Relaxed structures: Im-3m W(110) on P21/c Ca3WO6(001)

9 cells of W(110) on 2 of Ca3WO6(001), with [1-12] along [110]; the film is strained by +4.5% and −3.4% in the plane and −0.1% along its normal. The learned potential PET-MAD placed the film on the substrate, for up to three pairs of terminations. DFT then relaxed up to 6 Å on each side of the interface, with the rest of the substrate held and the rest of the film rigid, and the same atoms of each slab alone.

The interface (Ca30O60W64), relaxed in r2SCAN+rVV10:
154
Lattice="5.5181 5.8114 0 -5.5181 5.8114 0 0 0 46.08" pbc="T T F"
O 0.948 4.418 6.903
O 0.948 10.23 6.903
O -3.882 6.942 7.433
O 1.636 6.942 7.433
Ca -2.726 3.073 7.473
Ca 2.792 3.073 7.473
W -5.23 5.799 7.872
W 0.288 5.799 7.872
O -0.918 1.487 8.066
O -0.918 7.299 8.066
O -1.324 4.713 8.178
O 4.194 4.713 8.178
O -4.623 5.412 9.543
O 0.895 5.412 9.543
Ca -2.454 6.225 9.533
Ca 3.065 6.225 9.533
Ca -0.066 3.156 9.592
Ca -0.066 8.967 9.592
O 2.243 2.666 9.777
O 2.243 8.477 9.777
O -1.72 4.499 11.072
O 3.798 4.499 11.072
O -1.116 1.844 11.153
O -1.116 7.655 11.153
W -2.679 2.919 11.587
W -2.679 8.73 11.587
Ca -5.427 5.791 11.661
Ca 0.091 5.791 11.661
O 1.284 3.922 12.009
O 1.284 9.733 12.009
O -3.582 7.113 12.171
O 1.936 7.113 12.171
O -2.033 3.217 13.399
O -2.033 9.028 13.399
Ca 0.178 2.558 13.548
Ca 0.178 8.369 13.548
Ca -2.766 5.464 13.645
Ca 2.752 5.464 13.645
O -0.555 6.122 13.793
O 4.964 6.123 13.793
O 0.994 4.208 15.022
O 0.994 10.019 15.022
O -3.872 6.827 15.184
O 1.647 6.827 15.184
Ca -2.686 2.906 15.588
W -5.445 5.811 15.588
W 0.074 5.811 15.588
Ca -2.686 8.717 15.588
O -1.499 4.796 15.992
O 4.019 4.796 15.992
O -0.847 1.604 16.154
O -0.847 7.415 16.154
O -4.817 5.5 17.383
O 0.702 5.5 17.383
Ca -2.605 6.159 17.532
Ca 2.913 6.159 17.532
Ca -0.031 3.253 17.628
Ca -0.031 9.065 17.628
O 2.18 2.595 17.777
O 2.18 8.406 17.777
O -1.789 4.51 19.005
O 3.729 4.51 19.005
O -1.137 1.89 19.167
O -1.137 7.701 19.167
W -2.71 2.906 19.572
Ca -5.469 5.811 19.572
Ca 0.049 5.811 19.572
W -2.71 8.717 19.572
O 1.235 3.921 19.976
O 1.235 9.733 19.976
O -3.631 7.113 20.138
O 1.887 7.113 20.138
O -2.046 3.244 21.346
O -2.14 9.003 21.398
Ca 0.152 2.531 21.477
Ca 0.074 8.387 21.485
Ca 2.677 5.446 21.621
Ca -2.801 5.507 21.6
O 4.925 6.06 21.75
O -0.601 6.158 21.73
O 0.898 4.215 22.883
O 0.913 9.944 23.015
O -3.941 6.806 23.198
O 1.556 6.919 23.188
Ca -2.704 2.93 23.442
W -0.002 5.832 23.552
W -0.007 11.582 23.575
Ca 2.661 2.956 23.689
O -1.583 4.811 23.928
O 3.9 4.792 23.952
O -0.945 1.568 24.087
O -0.99 7.392 24.166
O 0.741 5.399 25.188
O -4.92 5.386 25.317
Ca 2.828 6.276 25.349
Ca -0.345 3.324 25.42
Ca -2.803 6.173 25.355
Ca 0.222 8.965 25.359
O 2.58 8.679 25.843
O 1.698 2.429 25.939
W 1.557 2.415 27.833
W -2.817 2.993 27.789
W -4.622 5.013 28.195
W -0.954 1.11 28.288
W -0.347 4.348 28.32
W 2.093 5.587 28.298
W -2.181 6.255 28.325
W 0.252 7.505 28.287
W -1.558 9.493 28.274
W -0.645 2.715 30.368
W 1.804 4.004 30.435
W -2.496 4.645 30.417
W 4.258 5.298 30.409
W -0.03 5.953 30.442
W -4.332 6.575 30.406
W 2.424 7.241 30.409
W -1.91 7.894 30.406
W 0.616 9.18 30.359
W -0.957 1.106 32.634
W 1.486 2.391 32.635
W -2.792 3.04 32.626
W -0.345 4.325 32.641
W -4.637 4.979 32.633
W 2.113 5.627 32.64
W -2.185 6.265 32.639
W 0.264 7.567 32.629
W -1.56 9.499 32.629
W -0.653 2.719 34.856
W 1.8 4.01 34.856
W -2.492 4.656 34.856
W 4.253 5.302 34.856
W -0.039 5.947 34.856
W -4.331 6.593 34.856
W 2.413 7.239 34.856
W -1.879 7.885 34.856
W 0.574 9.176 34.856
W -0.96 1.103 37.081
W 1.493 2.394 37.081
W -2.799 3.04 37.081
W -0.347 4.331 37.081
W -4.638 4.977 37.081
W 2.106 5.622 37.081
W -2.186 6.268 37.081
W 0.267 7.56 37.081
W -1.573 9.497 37.081
W -0.653 2.717 39.227
W 1.8 4.008 39.227
W -2.492 4.654 39.227
W 4.252 5.3 39.227
W -0.039 5.945 39.227
W -4.331 6.591 39.227
W 2.413 7.237 39.227
W -1.879 7.882 39.227
W 0.574 9.174 39.227

The strained slab of Im-3m W(110) alone (W54), relaxed in r2SCAN+rVV10:
54
Lattice="5.5181 5.8114 0 -5.5181 5.8114 0 0 0 24" pbc="T T F"
W -0.98 1.118 6.506
W 1.472 2.409 6.506
W -2.82 3.055 6.506
W -0.367 4.346 6.506
W -4.659 4.993 6.506
W 2.085 5.638 6.506
W -2.207 6.283 6.506
W 0.246 7.575 6.506
W -1.593 9.512 6.506
W -0.674 2.733 8.659
W 1.779 4.024 8.659
W -2.513 4.67 8.659
W 4.231 5.316 8.659
W -0.061 5.962 8.659
W -4.353 6.607 8.659
W 2.392 7.253 8.659
W -1.9 7.899 8.659
W 0.552 9.19 8.659
W -0.98 1.119 10.897
W 1.472 2.41 10.897
W -2.82 3.056 10.897
W -0.367 4.348 10.897
W -4.659 4.993 10.897
W 2.085 5.639 10.897
W -2.207 6.285 10.897
W 0.246 7.576 10.897
W -1.593 9.513 10.897
W -0.673 2.733 13.115
W 1.779 4.025 13.115
W -2.513 4.67 13.115
W 4.231 5.316 13.115
W -0.06 5.962 13.115
W -4.352 6.608 13.115
W 2.392 7.253 13.115
W -1.9 7.899 13.115
W 0.553 9.191 13.115
W -0.981 1.117 15.34
W 1.472 2.408 15.34
W -2.82 3.054 15.34
W -0.368 4.346 15.34
W -4.659 4.991 15.34
W 2.085 5.637 15.34
W -2.207 6.283 15.34
W 0.246 7.574 15.34
W -1.594 9.511 15.34
W -0.674 2.731 17.486
W 1.779 4.022 17.486
W -2.513 4.668 17.486
W 4.231 5.314 17.486
W -0.061 5.96 17.486
W -4.352 6.605 17.486
W 2.392 7.251 17.486
W -1.9 7.897 17.486
W 0.553 9.188 17.486

The interface (Ca30O60W64), relaxed in r2SCAN+rVV10:
154
Lattice="5.5181 5.8114 0 -5.5181 5.8114 0 0 0 44.8" pbc="T T F"
O -4.846 5.48 6.567
O 0.672 5.48 6.567
O 2.389 2.595 6.889
Ca 0.253 3.37 6.932
Ca -2.838 6.123 6.908
Ca 2.68 6.123 6.908
O 2.389 8.407 6.889
Ca 0.253 9.181 6.932
O -1.749 4.553 8.184
O 3.769 4.553 8.184
O -0.961 1.985 8.367
O -0.961 7.796 8.367
W -2.589 2.909 8.69
Ca -5.445 5.834 8.695
Ca 0.073 5.834 8.695
W -2.589 8.72 8.69
O 1.299 3.881 9.072
O 1.299 9.692 9.072
O -3.487 7.046 9.172
O 2.031 7.046 9.172
O -2.042 3.202 10.518
O -2.042 9.013 10.518
Ca 0.183 2.562 10.644
Ca 0.183 8.374 10.644
Ca -2.761 5.456 10.742
Ca 2.757 5.456 10.742
O -0.554 6.13 10.902
O 4.964 6.13 10.902
O 0.994 4.208 12.12
O 0.994 10.019 12.12
O -3.872 6.827 12.282
O 1.647 6.827 12.282
Ca -2.686 2.906 12.686
W -5.445 5.811 12.686
W 0.074 5.811 12.686
Ca -2.686 8.717 12.686
O -1.499 4.796 13.09
O 4.019 4.796 13.09
O -0.847 1.604 13.252
O -0.847 7.415 13.252
O -4.817 5.5 14.481
O 0.702 5.5 14.481
Ca -2.605 6.159 14.63
Ca 2.913 6.159 14.63
Ca -0.031 3.253 14.726
Ca -0.031 9.065 14.726
O 2.18 2.595 14.875
O 2.18 8.406 14.875
O -1.789 4.51 16.103
O 3.729 4.51 16.103
O -1.137 1.89 16.265
O -1.137 7.701 16.265
W -2.71 2.906 16.67
Ca -5.469 5.811 16.67
Ca 0.049 5.811 16.67
W -2.71 8.717 16.67
O 1.235 3.921 17.074
O 1.235 9.733 17.074
O -3.631 7.113 17.236
O 1.887 7.113 17.236
O -2.082 3.217 18.464
O -2.082 9.028 18.464
Ca 0.129 2.558 18.613
Ca 0.129 8.369 18.613
Ca -2.815 5.464 18.71
Ca 2.703 5.464 18.71
O -0.604 6.123 18.858
O 4.915 6.122 18.858
O 0.945 4.208 20.087
O 0.945 10.019 20.087
O -3.911 6.845 20.23
O 1.578 6.85 20.247
W -5.482 5.823 20.629
Ca -2.767 2.933 20.691
W 0.017 5.816 20.657
Ca -2.732 8.731 20.687
O 3.982 4.81 21.003
O -0.904 1.625 21.126
O -1.548 4.802 21.107
O -0.906 7.399 21.27
O -4.853 5.529 22.431
O 0.714 5.46 22.425
Ca 2.915 6.221 22.502
Ca -0.077 3.224 22.565
Ca -2.673 6.218 22.691
Ca -0.035 9.097 22.68
O 2.059 2.632 22.887
O 2.032 8.326 22.927
O -1.274 1.837 23.938
O 3.723 4.494 23.859
O -1.678 4.54 24.128
O -1.124 7.733 24.253
Ca 0.191 5.884 24.535
Ca -0.015 0.091 24.566
W -2.588 8.802 24.63
W -2.594 3.018 24.655
O -3.588 7.034 25.026
O 1.183 9.671 25.017
O 1.291 3.862 25.408
O 1.945 7.023 25.537
W -3.536 7.031 26.989
W 1.305 9.747 27.044
W 0.117 3.245 27.09
W 3.218 7.747 27.082
W 2.581 4.501 27.152
W -1.698 5.152 27.229
W -1.138 8.428 27.156
W 0.763 6.594 27.287
W 5.009 5.786 27.388
W 2.27 2.922 29.315
W -2.04 3.579 29.337
W 0.427 4.83 29.345
W -1.426 6.783 29.349
W -0.175 1.651 29.354
W -3.858 5.508 29.404
W 2.865 6.132 29.407
W 1.061 8.091 29.363
W -0.799 9.995 29.392
W 0.12 3.239 31.577
W 2.571 4.523 31.588
W -1.71 5.176 31.599
W 5.025 5.828 31.607
W 0.73 6.466 31.593
W -3.557 7.111 31.587
W 3.187 7.766 31.59
W -1.105 8.397 31.586
W 1.352 9.702 31.597
W -0.186 1.623 33.816
W 2.266 2.915 33.816
W -2.026 3.561 33.816
W 0.427 4.852 33.816
W -3.865 5.498 33.816
W 2.879 6.143 33.816
W -1.413 6.789 33.816
W 1.04 8.08 33.816
W -0.8 10.018 33.816
W 0.119 3.235 36.04
W 2.572 4.527 36.04
W -1.72 5.173 36.04
W 5.024 5.818 36.04
W 0.733 6.464 36.04
W -3.559 7.11 36.04
W 3.185 7.755 36.04
W -1.107 8.401 36.04
W 1.346 9.693 36.04
W -0.187 1.621 38.186
W 2.266 2.912 38.186
W -2.026 3.558 38.186
W 0.427 4.85 38.186
W -3.865 5.495 38.186
W 2.879 6.141 38.186
W -1.413 6.787 38.186
W 1.04 8.078 38.186
W -0.8 10.015 38.186
